Relaxed structures from a DFT study of the CsCl-type NiAl(110) / 6.9 S atoms per nm² / CsCl-type NiAl(110) junction

They can include metastable forms and reference structures, such as a clean host or a free molecule. Learned potentials proposed many of the starting structures, and made any amorphous part.

One of the parted halves (Al27Ni27S2), relaxed in r2SCAN with the first 20 atoms held:
56
Lattice="7.0148 0 0 2.3382 8.267 0 0 0 34" pbc="T T F"
Ni 3.507 0 6.5
Al 5.846 0.827 6.5
Ni 1.169 1.653 6.5
Al 3.507 2.48 6.5
Ni 5.846 3.307 6.5
Al 1.169 4.133 6.5
Ni 3.507 4.96 6.5
Al 5.846 5.787 6.5
Ni 8.184 6.614 6.5
Al 3.507 7.44 6.5
Ni 0 0 8.525
Al 2.338 0.827 8.525
Ni 4.676 1.653 8.525
Al 7.015 2.48 8.525
Ni 2.338 3.307 8.525
Al 4.676 4.133 8.525
Ni 7.015 4.96 8.525
Al 2.338 5.787 8.525
Ni 4.676 6.614 8.525
Al 7.015 7.44 8.525
Ni 3.513 0.002 10.541
Al 5.851 0.824 10.541
Ni 1.166 1.658 10.534
Al 3.488 2.489 10.541
Ni 5.827 3.297 10.522
Ni 3.506 4.96 10.547
Ni 8.2 6.618 10.53
Al 3.524 7.436 10.543
Al 8.172 4.138 10.564
Al 5.852 5.778 10.562
Ni 4.636 1.654 12.518
Ni 2.364 8.243 12.547
Al 2.314 0.837 12.578
Al 6.996 2.496 12.557
Ni 2.315 3.299 12.594
Al 4.693 4.124 12.577
Ni 7.018 4.96 12.632
Al 2.34 5.788 12.573
Ni 4.694 6.624 12.589
Al 7.032 7.407 12.552
Al 5.814 0.817 14.406
Ni 3.525 4.957 14.475
Ni 5.866 8.254 14.53
Ni 1.154 1.747 14.603
Al 3.504 2.534 14.61
Ni 5.849 3.305 14.671
Al 1.202 4.191 14.656
Al 5.841 5.785 14.658
Ni 8.229 6.604 14.673
Al 3.521 7.382 14.65
Ni 7.006 0.339 16.335
Ni 4.826 1.692 16.427
Al 2.378 0.734 16.478
S 6.897 2.509 16.528
Al 7.163 7.552 16.527
S 3.789 0.503 18.181

One of the parted halves (Al25Ni25S2), relaxed in r2SCAN with the first 20 atoms held:
52
Lattice="7.0148 0 0 2.3382 8.267 0 0 0 34" pbc="T T F"
Al 3.93 0.434 24.953
Ni 6.268 1.261 24.953
Al 1.592 2.087 24.953
Ni 3.93 2.914 24.953
Al 6.268 3.741 24.953
Ni 1.592 4.568 24.953
Al 3.93 5.394 24.953
Ni 6.268 6.221 24.953
Al 8.606 7.048 24.953
Ni 3.93 7.874 24.953
Al 0.423 0.434 26.978
Ni 2.761 1.261 26.978
Al 5.099 2.087 26.978
Ni 7.437 2.914 26.978
Al 2.761 3.741 26.978
Ni 5.099 4.568 26.978
Al 7.437 5.394 26.978
Ni 2.761 6.221 26.978
Al 5.099 7.048 26.978
Ni 7.437 7.874 26.978
S 3.964 0.46 17.32
S 6.246 3.726 17.323
Al 5.101 2.09 18.711
Al 7.446 5.358 18.784
Al 5.089 7.085 18.785
Al 0.45 0.406 18.894
Al 2.734 3.77 18.894
Ni 5.004 4.658 18.942
Ni 7.528 7.786 18.943
Ni 2.732 1.324 18.977
Ni 7.469 2.847 18.979
Ni 2.761 6.222 19.011
Al 3.937 0.426 20.91
Ni 6.231 1.281 20.874
Al 1.593 2.088 20.939
Ni 3.969 2.895 20.874
Al 6.262 3.75 20.908
Ni 1.554 4.583 20.925
Al 3.923 5.388 20.937
Ni 6.268 6.221 20.866
Al 8.613 7.055 20.936
Ni 3.968 7.86 20.927
Al 0.422 0.44 22.921
Ni 2.763 1.261 22.938
Al 5.099 2.088 22.931
Ni 7.435 2.915 22.937
Al 2.762 3.736 22.92
Ni 5.096 4.559 22.935
Al 7.428 5.402 22.935
Ni 2.761 6.221 22.928
Al 5.109 7.04 22.936
Ni 7.441 7.884 22.935
